Relaxed structures: P63mc CdBr2(0001) [4H polytype] on P-3m1 TiS2(0001)

3 cells of CdBr2(0001) on 4 of TiS2(0001), with [01-10] along [11-20]; the film is strained by −1.2% and −1.2% in the plane and +1.8% along its normal. The learned potential PET-MAD placed the film on the substrate, for up to three pairs of terminations. DFT then relaxed up to 6 Å on each side of the interface, with the rest of the substrate held and the rest of the film rigid, and the same atoms of each slab alone.

The interface (24 Br, 12 Cd, 32 S and 16 Ti atoms), relaxed in r2SCAN+rVV10:
84
Lattice="6.8243 0 0 -3.4122 5.9101 0 0 0 60.48" pbc="T T F"
S 1.704 0.979 7.453
S 5.116 0.979 7.453
S -0.002 3.934 7.453
S 3.41 3.934 7.453
Ti 1.701 2.942 8.864
Ti 5.113 2.942 8.864
Ti -0.005 5.897 8.864
Ti 3.407 5.897 8.864
S -0.002 1.965 10.268
S 3.411 1.965 10.268
S -1.708 4.92 10.268
S 1.704 4.92 10.268
S 1.706 0.985 13.178
S 5.118 0.985 13.178
S 0 3.94 13.178
S 3.412 3.94 13.178
Ti 0 0 14.585
Ti 3.412 0 14.585
Ti -1.706 2.955 14.585
Ti 1.706 2.955 14.585
S 0 1.97 15.992
S 3.412 1.97 15.992
S -1.706 4.925 15.992
S 1.706 4.925 15.992
S 1.706 0.985 18.902
S 5.118 0.985 18.902
S 0 3.94 18.902
S 3.412 3.94 18.902
Ti 0 0 20.309
Ti 3.412 0 20.309
Ti -1.706 2.955 20.309
Ti 1.706 2.955 20.309
S 0 1.97 21.715
S 3.412 1.97 21.715
S -1.706 4.925 21.715
S 1.706 4.925 21.715
S 1.712 0.991 24.626
S 5.129 0.994 24.627
S 0.009 3.945 24.625
S 3.422 3.949 24.63
Ti 0.011 0.004 26.037
Ti 3.425 0 26.03
Ti -1.694 2.957 26.038
Ti 1.717 2.956 26.031
S 3.432 1.977 27.432
S -1.701 4.941 27.442
S 1.708 4.922 27.436
S 0.012 1.978 27.452
Br -0.926 3.855 30.743
Br 2.486 5.839 30.747
Br 2.46 1.887 30.753
Cd 4.755 1.893 32.321
Cd 1.339 3.863 32.329
Cd -2.072 5.829 32.335
Br 0.201 1.891 33.917
Br 3.618 3.854 33.91
Br 0.206 5.831 33.908
Br 2.487 1.887 37.076
Br -0.925 3.857 37.076
Br 2.487 5.827 37.076
Cd 0.212 1.887 38.674
Cd 3.624 3.857 38.674
Cd 0.212 5.827 38.674
Br 4.762 1.887 40.272
Br 1.35 3.857 40.272
Br -2.063 5.827 40.272
Br 2.487 1.887 43.493
Br -0.925 3.857 43.493
Br 2.487 5.827 43.493
Cd 4.762 1.887 45.09
Cd 1.35 3.857 45.09
Cd -2.063 5.827 45.09
Br 0.212 1.887 46.689
Br 3.624 3.857 46.689
Br 0.212 5.827 46.689
Br 2.49 1.887 49.848
Br -0.922 3.857 49.848
Br 2.49 5.827 49.848
Cd 0.216 1.89 51.434
Cd 3.629 3.86 51.434
Cd 0.216 5.83 51.434
Br 4.765 1.89 53.028
Br 1.353 3.86 53.028
Br -2.059 5.83 53.028

The strained slab of P63mc CdBr2(0001) [4H polytype] alone (24 Br and 12 Cd atoms), relaxed in r2SCAN+rVV10:
36
Lattice="6.8243 0 0 -3.4122 5.9101 0 0 0 35.84" pbc="T T F"
Br 2.485 1.888 6.774
Br -0.926 3.859 6.775
Br 2.485 5.829 6.774
Cd 4.762 1.889 8.364
Cd 1.349 3.859 8.365
Cd -2.063 5.829 8.365
Br 0.213 1.886 9.949
Br 3.624 3.858 9.949
Br 0.21 5.826 9.95
Br 2.487 1.887 13.115
Br -0.925 3.857 13.115
Br 2.487 5.827 13.115
Cd 0.212 1.887 14.713
Cd 3.624 3.857 14.713
Cd 0.212 5.827 14.713
Br 4.762 1.887 16.311
Br 1.35 3.857 16.311
Br -2.063 5.827 16.311
Br 2.487 1.887 19.531
Br -0.925 3.857 19.531
Br 2.487 5.827 19.531
Cd 4.762 1.887 21.129
Cd 1.35 3.857 21.129
Cd -2.063 5.827 21.129
Br 0.212 1.887 22.727
Br 3.624 3.857 22.727
Br 0.212 5.827 22.727
Br 2.49 1.887 25.887
Br -0.922 3.857 25.887
Br 2.49 5.827 25.887
Cd 0.216 1.89 27.473
Cd 3.629 3.86 27.473
Cd 0.216 5.83 27.473
Br 4.765 1.89 29.066
Br 1.353 3.86 29.066
Br -2.059 5.83 29.066
